Relaxed structures: Cd0.9375Mg0.0625S/Hg0.375Mg0.625S on Hg0.625Mg0.375S(001)

Each layer is strained to the substrate's lattice, and an alloy is one quasirandom cell.

Bulk Cd0.9375Mg0.0625S, strained in its (001) plane (Cd0.9375Mg0.0625S), relaxed in r2SCAN+rVV10:
{"group": "Pmm2", "cell": {"a": 8.218, "b": 8.218, "c": 11.812}, "sites": [["Cd", "1a", 0, 0, 0.3123], ["Cd", "1a", 0, 0, 0.8127], ["Cd", "1b", 0, 0.5, 0.3125], ["Cd", "1b", 0, 0.5, 0.8138], ["Cd", "1c", 0.5, 0, 0.3126], ["Cd", "1c", 0.5, 0, 0.8115], ["Cd", "1d", 0.5, 0.5, 0.3127], ["Cd", "4i", 0.2507, 0.252, 0.061], ["Cd", "4i", 0.2518, 0.2505, 0.564], ["Mg", "1d", 0.5, 0.5, 0.8119], ["S", "2e", 0.2503, 0, 0.9375], ["S", "2e", 0.2504, 0, 0.4387], ["S", "2f", 0.2501, 0.5, 0.4379], ["S", "2f", 0.2576, 0.5, 0.9327], ["S", "2g", 0, 0.2502, 0.6878], ["S", "2g", 0, 0.2506, 0.1862], ["S", "2h", 0.5, 0.2502, 0.1873], ["S", "2h", 0.5, 0.2571, 0.692]]}

Bulk Hg0.375Mg0.625S, strained in its (001) plane (6 Hg, 10 Mg and 16 S atoms), relaxed in r2SCAN+rVV10:
32
Lattice="8.218 0 0 0 8.218 0 0 0 11.2577" pbc="T T T"
Mg 4.108 4.116 0.648
Hg 0 8.181 0.646
Mg 4.109 8.216 0.646
Mg -0.001 4.11 0.701
S 2.064 4.225 2.003
S 6.152 4.224 2.003
S 2.131 8.149 2.082
S 6.086 8.149 2.082
Hg 2.086 2.105 3.423
Hg 6.133 2.105 3.423
Mg 2.059 6.163 3.517
Mg 6.159 6.163 3.516
S 0 6.169 4.827
S 0 2.076 4.902
S 4.109 6.057 4.879
S 4.109 2.108 4.993
Hg 4.109 8.157 6.342
Hg 0 0 6.371
Hg 0.001 4.14 6.415
Mg 4.11 4.11 6.384
S 2.138 4.101 7.827
S 6.081 4.102 7.827
S 2.056 8.208 7.892
S 6.162 8.208 7.892
Mg 2.059 2.058 9.198
Mg 6.16 2.059 9.197
Mg 2.07 6.137 9.187
Mg 6.147 6.138 9.187
S 0 2.129 10.523
S 0 6.053 10.472
S 4.109 6.167 10.548
S 4.11 2.058 10.572

A superlattice of the two layers (23 Cd, 9 Hg, 16 Mg and 48 S atoms), relaxed in r2SCAN:
96
Lattice="8.218 0 0 0 8.218 0 0 0 34.6044" pbc="T T T"
Cd 0.003 4.14 0.723
Cd 4.106 4.152 0.742
Cd 0.003 8.189 0.715
Cd 4.106 8.188 0.726
S 2.048 4.119 2.223
S 6.169 4.122 2.212
S 2.051 8.212 2.214
S 6.167 8.209 2.203
Cd 2.053 2.054 3.703
Cd 6.165 2.054 3.682
Cd 2.052 6.168 3.712
Cd 6.166 6.168 3.704
S 4.119 2.055 5.186
S 8.208 2.055 5.189
S 4.113 6.165 5.184
S 8.214 6.166 5.189
Cd 4.126 4.113 6.673
Cd 8.201 4.113 6.675
Cd 4.126 8.216 6.673
Cd 8.201 8.217 6.675
S 2.055 4.112 8.136
S 2.054 8.216 8.133
S 6.163 4.172 8.192
S 6.164 8.156 8.19
Cd 2.052 2.053 9.607
Cd 6.166 2.053 9.594
Cd 2.053 6.165 9.628
Mg 6.165 6.165 9.611
S 4.173 6.17 11.031
S 8.154 6.167 11.039
S 4.111 2.046 11.077
S 8.216 2.052 11.088
Cd 4.117 4.12 12.527
Cd 8.209 4.123 12.547
Cd 4.118 8.205 12.552
Cd 8.209 8.205 12.558
S 2.057 0.002 14.035
S 2.064 4.106 14.01
S 6.153 4.099 14.034
S 6.162 0.008 14.059
Cd 2.069 2.062 15.523
Cd 6.149 2.062 15.546
Cd 2.077 6.155 15.502
Cd 6.142 6.154 15.513
S 0.007 2.117 17.012
S 0.004 6.06 16.952
S 4.105 6.175 17.022
S 4.102 2.066 17.062
Mg 0.002 4.111 18.416
Mg 4.106 4.136 18.374
Hg 0.003 8.172 18.39
Mg 4.106 8.216 18.369
S 2.064 4.222 19.724
S 6.154 4.221 19.719
S 2.143 8.142 19.814
S 6.075 8.143 19.808
Hg 2.087 2.1 21.149
Hg 6.131 2.099 21.146
Mg 2.071 6.156 21.233
Mg 6.147 6.156 21.229
S 8.217 6.164 22.532
S 8.217 2.069 22.626
S 4.11 6.064 22.595
S 4.11 2.111 22.717
Hg 0 4.143 24.13
Mg 4.109 4.123 24.081
Hg 0 8.205 24.09
Hg 4.109 8.161 24.067
S 2.147 4.109 25.529
S 6.071 4.109 25.529
S 2.057 8.212 25.612
S 6.161 8.212 25.613
Mg 2.075 2.074 26.896
Mg 6.142 2.074 26.896
Mg 2.079 6.137 26.887
Mg 6.139 6.137 26.887
S 0 2.136 28.202
S 0 6.041 28.156
S 4.109 2.068 28.285
S 4.109 6.163 28.253
Mg -0.001 4.107 29.646
Mg 4.109 4.127 29.623
Hg -0.001 8.177 29.573
Mg 4.109 8.214 29.595
S 2.058 4.212 30.961
S 6.16 4.212 30.963
S 2.125 8.14 31.014
S 6.093 8.14 31.016
Hg 2.065 2.086 32.374
Hg 6.153 2.085 32.377
Mg 2.058 6.162 32.448
Mg 6.16 6.162 32.451
S 0.001 6.162 33.777
S 4.107 6.162 33.792
S 0.001 2.059 33.887
S 4.108 2.066 33.916
